Relaxed structures from a DFT study of gaseous SiH2(nBu); name: butyldihydridosilicon

They can include metastable forms and fragments. An ion may have rearranged or come apart. Learned potentials proposed many of the starting structures.

The neutral form of SiH2(nBu) (4 C, 11 H and 1 Si atoms, doublet), relaxed in ωB97X-D3(BJ):
16
pbc="F F F"
Si -0.339 -1.094 -2.249
H -1.072 0.105 -2.756
H 0.189 -1.877 -3.404
C -0.842 0.851 2.043
C -0.433 -0.139 0.955
C 0.614 0.423 -0.008
C 1.05 -0.573 -1.089
H -1.269 1.768 1.604
H 0.025 1.149 2.655
H -1.597 0.42 2.719
H -1.326 -0.45 0.381
H -0.039 -1.063 1.416
H 1.495 0.752 0.572
H 0.211 1.334 -0.487
H 1.842 -0.132 -1.721
H 1.491 -1.474 -0.63

The cation of SiH2(nBu) (4 C, 11 H and 1 Si atoms, charge +1, singlet), relaxed in ωB97X-D3(BJ):
16
pbc="F F F"
Si -0.224 -0.929 -1.335
H -0.596 -2.233 -0.768
H -0.854 -0.624 -2.634
C -1.436 0.146 0.496
C -0.102 0.158 1.254
C 1.015 0.793 0.423
C 1.329 -0.097 -0.805
H -1.403 0.204 -0.659
H -1.968 1.107 0.589
H -2.123 -0.669 0.755
H 0.182 -0.868 1.543
H -0.262 0.708 2.194
H 1.921 0.927 1.03
H 0.707 1.797 0.087
H 1.77 0.471 -1.638
H 2.043 -0.893 -0.531

The anion of SiH2(nBu) (4 C, 11 H and 1 Si atoms, charge -1, singlet), relaxed in ωB97X-D3(BJ):
16
pbc="F F F"
Si 2.815 -1.296 -0.743
H 2.466 -0.657 -2.106
H 1.909 -2.533 -0.941
C -2.257 0.759 0.146
C -0.83 0.678 0.693
C 0.12 -0.15 -0.183
C 1.557 -0.255 0.333
H -2.7 -0.247 0.052
H -2.92 1.36 0.793
H -2.267 1.214 -0.86
H -0.85 0.247 1.712
H -0.419 1.698 0.806
H 0.137 0.277 -1.203
H -0.293 -1.17 -0.3
H 1.981 0.762 0.448
H 1.55 -0.689 1.353

The neutral form of SiH(nBu) (4 C, 10 H and 1 Si atoms, singlet), relaxed in ωB97X-D3(BJ):
15
pbc="F F F"
Si -0.46 -2.448 -0.807
H 0.721 -1.865 -1.578
C 1.301 1.175 1.025
C 0.292 0.838 -0.069
C -0.583 -0.369 0.26
C -1.477 -0.857 -0.893
H 2.003 0.34 1.189
H 1.896 2.063 0.76
H 0.798 1.382 1.984
H -0.374 1.699 -0.252
H 0.813 0.639 -1.02
H 0.138 -1.202 0.603
H -1.162 -0.216 1.184
H -2.53 -0.953 -0.604
H -1.377 -0.224 -1.782

The cation of SiH(nBu) (4 C, 10 H and 1 Si atoms, charge +1, doublet), relaxed in ωB97X-D3(BJ):
15
pbc="F F F"
Si -0.423 -1.678 -0.636
H -1.813 -2.211 -0.684
C -0.536 0.615 -1.197
C 0.095 1.233 0.048
C 1.013 0.236 0.762
C 0.302 -1.113 0.973
H 0.207 0.163 -1.889
H -1.1 1.32 -1.831
H -1.412 -0.069 -0.953
H 0.663 2.126 -0.252
H -0.705 1.579 0.722
H 1.927 0.078 0.165
H 1.338 0.638 1.732
H -0.544 -1.031 1.681
H 0.986 -1.887 1.358

The anion of SiH(nBu) (4 C, 10 H and 1 Si atoms, charge -1, doublet), relaxed in ωB97X-D3(BJ):
15
pbc="F F F"
Si 0.224 -2.578 -0.243
H 1.587 -2.468 0.495
C -0.493 1.178 -1.291
C 0.654 0.803 -0.352
C 0.19 0.165 0.963
C -0.617 -1.131 0.793
H -0.125 1.703 -2.189
H -1.025 0.275 -1.629
H -1.224 1.838 -0.788
H 1.259 1.703 -0.13
H 1.316 0.086 -0.868
H -0.387 0.926 1.535
H 1.087 -0.062 1.567
H -0.848 -1.532 1.799
H -1.601 -0.906 0.338
